Relaxed structures: P-3m1 MgCl2(0001) on F-43m AlSb(100)

10 cells of MgCl2(0001) on 6 of AlSb(100), with [1-100] along [001]; the film is strained by +2.3% and −1.5% in the plane and −0.2% along its normal. The learned potential PET-MAD placed the film on the substrate, for up to three pairs of terminations. DFT then relaxed up to 6 Å on each side of the interface, with the rest of the substrate held and the rest of the film rigid, and the same atoms of each slab alone.

The interface (48 Al, 80 Cl, 40 Mg and 48 Sb atoms), relaxed in r2SCAN+rVV10:
216
Lattice="4.3594 4.3594 0 -13.0783 13.0783 0 0 0 60.48" pbc="T T F"
Sb -1.899 4.371 7.51
Sb 1.915 4.372 7.504
Sb -6.259 8.73 7.51
Sb -2.444 8.731 7.504
Sb -10.618 13.09 7.51
Sb -6.804 13.091 7.504
Al 0.007 0.039 8.242
Al -4.352 4.399 8.242
Al -8.712 8.758 8.242
Al -2.176 2.189 9.09
Al 2.196 2.194 9.09
Al -6.535 6.549 9.09
Al -2.163 6.553 9.09
Al -10.894 10.908 9.09
Al -6.523 10.913 9.09
Sb 0.01 2.143 10.682
Sb -4.349 6.503 10.682
Sb 0.01 6.577 10.688
Sb -8.709 10.862 10.682
Sb -4.35 10.936 10.688
Sb -8.709 15.296 10.688
Al 0 0 12.22
Al -4.359 4.359 12.22
Al 0 4.359 12.22
Al -8.719 8.719 12.22
Al -4.359 8.719 12.22
Al -8.719 13.078 12.22
Sb -2.18 4.359 13.761
Sb 2.18 4.359 13.761
Sb -6.539 8.719 13.761
Sb -2.18 8.719 13.761
Sb -10.899 13.078 13.761
Sb -6.539 13.078 13.761
Al -2.18 2.18 15.302
Al 2.18 2.18 15.302
Al -6.539 6.539 15.302
Al -2.18 6.539 15.302
Al -10.899 10.899 15.302
Al -6.539 10.899 15.302
Sb 0 2.18 16.844
Sb -4.359 6.539 16.844
Sb 0 6.539 16.844
Sb -8.719 10.899 16.844
Sb -4.359 10.899 16.844
Sb -8.719 15.258 16.844
Al 0 0 18.385
Al -4.359 4.359 18.385
Al 0 4.359 18.385
Al -8.719 8.719 18.385
Al -4.359 8.719 18.385
Al -8.719 13.078 18.385
Sb -2.18 4.359 19.926
Sb 2.18 4.359 19.926
Sb -6.539 8.719 19.926
Sb -2.18 8.719 19.926
Sb -10.899 13.078 19.926
Sb -6.539 13.078 19.926
Al -2.18 2.18 21.468
Al 2.18 2.18 21.468
Al -6.539 6.539 21.468
Al -2.18 6.539 21.468
Al -10.899 10.899 21.468
Al -6.539 10.899 21.468
Sb 0 2.18 23.009
Sb -4.359 6.539 23.009
Sb 0 6.539 23.009
Sb -8.719 10.899 23.009
Sb -4.359 10.899 23.009
Sb -8.719 15.258 23.009
Al 0 0 24.55
Al -4.359 4.359 24.55
Al 0 4.359 24.55
Al -8.719 8.719 24.55
Al -4.359 8.719 24.55
Al -8.719 13.078 24.55
Sb -2.174 4.351 26.076
Sb 2.172 4.356 26.08
Sb -6.527 8.717 26.085
Sb -2.191 8.717 26.085
Sb -10.889 13.079 26.083
Sb -6.548 13.078 26.078
Al -2.193 6.526 27.646
Al -10.897 10.896 27.65
Al -6.538 6.538 27.661
Al 2.171 6.534 27.65
Al -6.537 10.902 27.653
Al -10.893 15.26 27.656
Al -4.356 8.716 28.967
Al -8.72 13.072 29.105
Al -0.008 4.356 29.159
Sb -0.005 1.845 29.276
Sb -4.355 6.224 29.291
Sb -0.017 6.867 29.281
Sb -8.721 10.564 29.286
Sb -4.362 11.21 29.284
Sb -8.709 15.581 29.291
Cl 0.542 3.798 32.82
Cl 4.018 4.648 32.836
Cl -2.079 6.398 32.816
Cl 1.427 7.278 32.826
Cl -4.699 9.008 32.821
Cl -1.223 9.879 32.832
Cl -7.296 11.644 32.819
Cl -3.813 12.517 32.835
Cl -9.94 14.235 32.825
Cl -6.442 15.119 32.817
Mg -0.92 2.326 34.194
Mg 2.567 3.196 34.199
Mg -3.537 4.943 34.186
Mg -0.048 5.823 34.19
Mg -6.155 7.556 34.199
Mg -2.669 8.425 34.194
Mg -8.765 10.179 34.186
Mg -5.275 11.051 34.19
Mg -11.389 12.781 34.196
Mg -7.894 13.662 34.189
Cl 1.105 1.741 35.557
Cl -1.503 4.36 35.553
Cl 1.977 5.229 35.559
Cl -4.124 6.967 35.557
Cl -0.634 7.843 35.555
Cl -6.735 9.595 35.556
Cl -3.256 10.456 35.559
Cl -9.354 12.202 35.553
Cl -5.865 13.082 35.555
Cl -8.485 15.682 35.56
Cl 0.484 3.73 38.646
Cl 3.972 4.602 38.646
Cl -2.132 6.346 38.646
Cl 1.356 7.218 38.646
Cl -4.747 8.962 38.646
Cl -1.26 9.834 38.646
Cl -7.363 11.577 38.646
Cl -3.875 12.449 38.646
Cl -9.979 14.193 38.646
Cl -6.491 15.065 38.646
Mg -0.974 2.272 40.009
Mg 2.513 3.144 40.009
Mg -3.59 4.888 40.009
Mg -0.103 5.759 40.009
Mg -6.206 7.503 40.009
Mg -2.718 8.375 40.009
Mg -8.821 10.119 40.009
Mg -5.334 10.991 40.009
Mg -11.437 12.734 40.009
Mg -7.95 13.606 40.009
Cl 1.054 1.684 41.369
Cl -1.562 4.3 41.369
Cl 1.926 5.172 41.369
Cl -4.178 6.916 41.369
Cl -0.69 7.787 41.369
Cl -6.793 9.531 41.369
Cl -3.306 10.403 41.369
Cl -9.409 12.147 41.369
Cl -5.921 13.019 41.369
Cl -8.537 15.634 41.369
Cl 0.484 3.73 44.48
Cl 3.972 4.602 44.48
Cl -2.132 6.346 44.48
Cl 1.356 7.218 44.48
Cl -4.747 8.962 44.48
Cl -1.26 9.834 44.48
Cl -7.363 11.577 44.48
Cl -3.875 12.449 44.48
Cl -9.979 14.193 44.48
Cl -6.491 15.065 44.48
Mg -0.974 2.272 45.843
Mg 2.513 3.144 45.843
Mg -3.59 4.888 45.843
Mg -0.103 5.759 45.843
Mg -6.206 7.503 45.843
Mg -2.718 8.375 45.843
Mg -8.821 10.119 45.843
Mg -5.334 10.991 45.843
Mg -11.437 12.734 45.843
Mg -7.95 13.606 45.843
Cl 1.054 1.684 47.203
Cl -1.562 4.3 47.203
Cl 1.926 5.172 47.203
Cl -4.178 6.916 47.203
Cl -0.69 7.787 47.203
Cl -6.793 9.531 47.203
Cl -3.306 10.403 47.203
Cl -9.409 12.147 47.203
Cl -5.921 13.019 47.203
Cl -8.537 15.634 47.203
Cl 0.441 3.69 50.295
Cl 3.929 4.562 50.295
Cl -2.174 6.306 50.295
Cl 1.313 7.178 50.295
Cl -4.79 8.921 50.295
Cl -1.302 9.793 50.295
Cl -7.406 11.537 50.295
Cl -3.918 12.409 50.295
Cl -10.021 14.153 50.295
Cl -6.534 15.025 50.295
Mg -1.017 2.233 51.654
Mg 2.47 3.105 51.654
Mg -3.633 4.849 51.654
Mg -0.145 5.721 51.654
Mg -6.248 7.465 51.654
Mg -2.761 8.336 51.654
Mg -8.864 10.08 51.654
Mg -5.377 10.952 51.654
Mg -11.48 12.696 51.654
Mg -7.992 13.568 51.654
Cl 1.014 1.647 53.027
Cl -1.601 4.263 53.027
Cl 1.886 5.135 53.027
Cl -4.217 6.879 53.027
Cl -0.729 7.751 53.027
Cl -6.832 9.494 53.027
Cl -3.345 10.366 53.027
Cl -9.448 12.11 53.027
Cl -5.961 12.982 53.027
Cl -8.576 15.598 53.027

The strained slab of P-3m1 MgCl2(0001) alone (80 Cl and 40 Mg atoms), relaxed in r2SCAN+rVV10:
120
Lattice="4.3594 4.3594 0 -13.0783 13.0783 0 0 0 33.6" pbc="T T F"
Cl 0.527 3.773 6.706
Cl 4.016 4.646 6.707
Cl -2.089 6.388 6.707
Cl 1.399 7.261 6.706
Cl -4.705 9.004 6.707
Cl -1.217 9.876 6.705
Cl -7.32 11.62 6.704
Cl -3.832 12.494 6.705
Cl -9.937 14.235 6.707
Cl -6.449 15.108 6.705
Mg -0.932 2.317 8.077
Mg 2.556 3.188 8.076
Mg -3.548 4.932 8.077
Mg -0.06 5.804 8.077
Mg -6.163 7.547 8.077
Mg -2.675 8.419 8.077
Mg -8.778 10.164 8.077
Mg -5.291 11.036 8.077
Mg -11.394 12.778 8.078
Mg -7.907 13.65 8.076
Cl 1.099 1.728 9.435
Cl -1.517 4.344 9.437
Cl 1.971 5.214 9.436
Cl -4.133 6.959 9.435
Cl -0.644 7.83 9.437
Cl -6.747 9.575 9.437
Cl -3.261 10.445 9.437
Cl -9.364 12.191 9.438
Cl -5.877 13.063 9.436
Cl -8.492 15.676 9.435
Cl 0.476 3.719 12.515
Cl 3.964 4.591 12.515
Cl -2.14 6.335 12.515
Cl 1.348 7.206 12.515
Cl -4.755 8.95 12.515
Cl -1.268 9.822 12.515
Cl -7.371 11.566 12.515
Cl -3.883 12.438 12.515
Cl -9.987 14.181 12.515
Cl -6.499 15.053 12.515
Mg -0.983 2.26 13.878
Mg 2.505 3.132 13.878
Mg -3.598 4.876 13.878
Mg -0.111 5.748 13.878
Mg -6.214 7.492 13.878
Mg -2.726 8.364 13.878
Mg -8.83 10.107 13.878
Mg -5.342 10.979 13.878
Mg -11.445 12.723 13.878
Mg -7.958 13.595 13.878
Cl 1.046 1.673 15.238
Cl -1.57 4.288 15.238
Cl 1.917 5.16 15.238
Cl -4.186 6.904 15.238
Cl -0.698 7.776 15.238
Cl -6.801 9.52 15.238
Cl -3.314 10.392 15.238
Cl -9.417 12.136 15.238
Cl -5.929 13.007 15.238
Cl -8.545 15.623 15.238
Cl 0.476 3.719 18.349
Cl 3.964 4.591 18.349
Cl -2.14 6.335 18.349
Cl 1.348 7.206 18.349
Cl -4.755 8.95 18.349
Cl -1.268 9.822 18.349
Cl -7.371 11.566 18.349
Cl -3.883 12.438 18.349
Cl -9.987 14.181 18.349
Cl -6.499 15.053 18.349
Mg -0.983 2.26 19.712
Mg 2.505 3.132 19.712
Mg -3.598 4.876 19.712
Mg -0.111 5.748 19.712
Mg -6.214 7.492 19.712
Mg -2.726 8.364 19.712
Mg -8.83 10.107 19.712
Mg -5.342 10.979 19.712
Mg -11.445 12.723 19.712
Mg -7.958 13.595 19.712
Cl 1.046 1.673 21.073
Cl -1.57 4.288 21.073
Cl 1.917 5.16 21.073
Cl -4.186 6.904 21.073
Cl -0.698 7.776 21.073
Cl -6.801 9.52 21.073
Cl -3.314 10.392 21.073
Cl -9.417 12.136 21.073
Cl -5.929 13.007 21.073
Cl -8.545 15.623 21.073
Cl 0.433 3.679 24.164
Cl 3.921 4.55 24.164
Cl -2.182 6.294 24.164
Cl 1.305 7.166 24.164
Cl -4.798 8.91 24.164
Cl -1.31 9.782 24.164
Cl -7.414 11.526 24.164
Cl -3.926 12.397 24.164
Cl -10.029 14.141 24.164
Cl -6.542 15.013 24.164
Mg -1.025 2.222 25.523
Mg 2.462 3.094 25.523
Mg -3.641 4.837 25.523
Mg -0.153 5.709 25.523
Mg -6.257 7.453 25.523
Mg -2.769 8.325 25.523
Mg -8.872 10.069 25.523
Mg -5.385 10.941 25.523
Mg -11.488 12.684 25.523
Mg -8 13.556 25.523
Cl 1.006 1.636 26.896
Cl -1.609 4.252 26.896
Cl 1.878 5.123 26.896
Cl -4.225 6.867 26.896
Cl -0.737 7.739 26.896
Cl -6.841 9.483 26.896
Cl -3.353 10.355 26.896
Cl -9.456 12.099 26.896
Cl -5.969 12.97 26.896
Cl -8.584 15.586 26.896

The interface (48 Al, 80 Cl, 40 Mg and 48 Sb atoms), relaxed in r2SCAN+rVV10:
216
Lattice="4.3594 4.3594 0 -13.0783 13.0783 0 0 0 64" pbc="T T F"
Sb 2.084 4.363 7.576
Sb -2.275 8.722 7.576
Sb -6.635 13.082 7.576
Al 2.192 2.814 9.591
Al 2.196 5.917 9.585
Al -2.167 7.173 9.591
Al -2.163 10.276 9.585
Al -6.527 11.533 9.591
Al -6.522 14.636 9.585
Sb 0.013 2.181 10.986
Sb -4.346 6.54 10.986
Sb 0.017 6.556 10.979
Sb -8.706 10.9 10.986
Sb -4.342 10.915 10.979
Sb -8.702 15.274 10.979
Al -4.339 4.366 12.542
Al -0.022 4.369 12.531
Al -8.699 8.725 12.542
Al -4.381 8.729 12.531
Al -13.058 13.085 12.542
Al -8.74 13.088 12.531
Sb -2.18 4.359 14.07
Sb 2.18 4.359 14.07
Sb -6.539 8.719 14.07
Sb -2.18 8.719 14.07
Sb -10.899 13.078 14.07
Sb -6.539 13.078 14.07
Al -2.18 2.18 15.612
Al 2.18 2.18 15.612
Al -6.539 6.539 15.612
Al -2.18 6.539 15.612
Al -10.899 10.899 15.612
Al -6.539 10.899 15.612
Sb 0 2.18 17.153
Sb -4.359 6.539 17.153
Sb 0 6.539 17.153
Sb -8.719 10.899 17.153
Sb -4.359 10.899 17.153
Sb -8.719 15.258 17.153
Al 0 0 18.694
Al -4.359 4.359 18.694
Al 0 4.359 18.694
Al -8.719 8.719 18.694
Al -4.359 8.719 18.694
Al -8.719 13.078 18.694
Sb -2.18 4.359 20.236
Sb 2.18 4.359 20.236
Sb -6.539 8.719 20.236
Sb -2.18 8.719 20.236
Sb -10.899 13.078 20.236
Sb -6.539 13.078 20.236
Al -2.18 2.18 21.777
Al 2.18 2.18 21.777
Al -6.539 6.539 21.777
Al -2.18 6.539 21.777
Al -10.899 10.899 21.777
Al -6.539 10.899 21.777
Sb 0 2.18 23.318
Sb -4.359 6.539 23.318
Sb 0 6.539 23.318
Sb -8.719 10.899 23.318
Sb -4.359 10.899 23.318
Sb -8.719 15.258 23.318
Al 0 0 24.86
Al -4.359 4.359 24.86
Al 0 4.359 24.86
Al -8.719 8.719 24.86
Al -4.359 8.719 24.86
Al -8.719 13.078 24.86
Sb -2.18 4.359 26.401
Sb 2.18 4.359 26.401
Sb -6.539 8.719 26.401
Sb -2.18 8.719 26.401
Sb -10.899 13.078 26.401
Sb -6.539 13.078 26.401
Al 2.176 2.195 27.919
Al 2.181 6.522 27.948
Al -2.181 6.555 27.931
Al -6.542 10.913 27.923
Al -2.18 10.88 27.953
Al -6.541 15.239 27.954
Sb 0.02 2.201 29.494
Sb -4.343 6.555 29.507
Sb -0.011 6.561 29.498
Sb -8.698 10.919 29.5
Sb -4.385 10.913 29.497
Sb -8.75 15.279 29.494
Al -3.717 4.376 30.917
Al -0.628 4.381 30.903
Al -8.095 8.732 30.905
Al -5.006 8.736 30.911
Al -12.456 13.097 30.904
Al -9.358 13.099 30.903
Sb -2.162 4.197 32.902
Sb -6.555 8.499 32.896
Sb -10.907 12.789 32.874
Cl 0.173 3.991 36.227
Cl 3.666 4.86 36.224
Cl -2.446 6.609 36.241
Cl 1.033 7.474 36.249
Cl -1.569 10.093 36.233
Cl -7.676 11.84 36.235
Cl -4.188 12.71 36.238
Cl -5.047 9.223 36.251
Cl -10.281 14.457 36.255
Cl -6.802 15.32 36.254
Mg -1.283 2.529 37.593
Mg 2.205 3.408 37.6
Mg -3.904 5.152 37.606
Mg -0.421 6.015 37.606
Mg -6.514 7.761 37.604
Mg -3.022 8.635 37.612
Mg -9.128 10.381 37.607
Mg -5.646 11.254 37.605
Mg -11.748 12.997 37.61
Mg -8.258 13.865 37.619
Cl 0.741 1.95 38.968
Cl -1.871 4.556 38.969
Cl 1.618 5.432 38.966
Cl -4.487 7.177 38.977
Cl -0.998 8.049 38.978
Cl -7.1 9.793 38.971
Cl -3.612 10.668 38.974
Cl -9.716 12.407 38.98
Cl -6.226 13.278 38.978
Cl -8.847 15.904 38.978
Cl 0.122 3.941 42.062
Cl 3.609 4.813 42.062
Cl -2.494 6.557 42.062
Cl 0.994 7.429 42.062
Cl -5.109 9.172 42.062
Cl -1.622 10.044 42.062
Cl -7.725 11.788 42.062
Cl -4.238 12.66 42.062
Cl -10.341 14.404 42.062
Cl -6.853 15.276 42.062
Mg -1.337 2.482 43.426
Mg 2.151 3.354 43.426
Mg -3.952 5.098 43.426
Mg -0.465 5.97 43.426
Mg -6.568 7.714 43.426
Mg -3.08 8.586 43.426
Mg -9.184 10.329 43.426
Mg -5.696 11.201 43.426
Mg -11.799 12.945 43.426
Mg -8.312 13.817 43.426
Cl 0.691 1.895 44.786
Cl -1.924 4.511 44.786
Cl 1.563 5.383 44.786
Cl -4.54 7.126 44.786
Cl -1.052 7.998 44.786
Cl -7.156 9.742 44.786
Cl -3.668 10.614 44.786
Cl -9.771 12.358 44.786
Cl -6.284 13.229 44.786
Cl -8.899 15.845 44.786
Cl 0.122 3.941 47.897
Cl 3.609 4.813 47.897
Cl -2.494 6.557 47.897
Cl 0.994 7.429 47.897
Cl -5.109 9.172 47.897
Cl -1.622 10.044 47.897
Cl -7.725 11.788 47.897
Cl -4.238 12.66 47.897
Cl -10.341 14.404 47.897
Cl -6.853 15.276 47.897
Mg -1.337 2.482 49.26
Mg 2.151 3.354 49.26
Mg -3.952 5.098 49.26
Mg -0.465 5.97 49.26
Mg -6.568 7.714 49.26
Mg -3.08 8.586 49.26
Mg -9.184 10.329 49.26
Mg -5.696 11.201 49.26
Mg -11.799 12.945 49.26
Mg -8.312 13.817 49.26
Cl 0.691 1.895 50.62
Cl -1.924 4.511 50.62
Cl 1.563 5.383 50.62
Cl -4.54 7.126 50.62
Cl -1.052 7.998 50.62
Cl -7.156 9.742 50.62
Cl -3.668 10.614 50.62
Cl -9.771 12.358 50.62
Cl -6.284 13.229 50.62
Cl -8.899 15.845 50.62
Cl 0.079 3.901 53.712
Cl 3.567 4.773 53.712
Cl -2.536 6.516 53.712
Cl 0.951 7.388 53.712
Cl -5.152 9.132 53.712
Cl -1.665 10.004 53.712
Cl -7.768 11.748 53.712
Cl -4.28 12.62 53.712
Cl -10.384 14.363 53.712
Cl -6.896 15.235 53.712
Mg -1.379 2.444 55.071
Mg 2.108 3.316 55.071
Mg -3.995 5.06 55.071
Mg -0.507 5.932 55.071
Mg -6.611 7.675 55.071
Mg -3.123 8.547 55.071
Mg -9.226 10.291 55.071
Mg -5.739 11.163 55.071
Mg -11.842 12.907 55.071
Mg -8.354 13.779 55.071
Cl 0.652 1.858 56.444
Cl -1.963 4.474 56.444
Cl 1.524 5.346 56.444
Cl -4.579 7.089 56.444
Cl -1.091 7.961 56.444
Cl -7.195 9.705 56.444
Cl -3.707 10.577 56.444
Cl -9.81 12.321 56.444
Cl -6.323 13.193 56.444
Cl -8.938 15.808 56.444
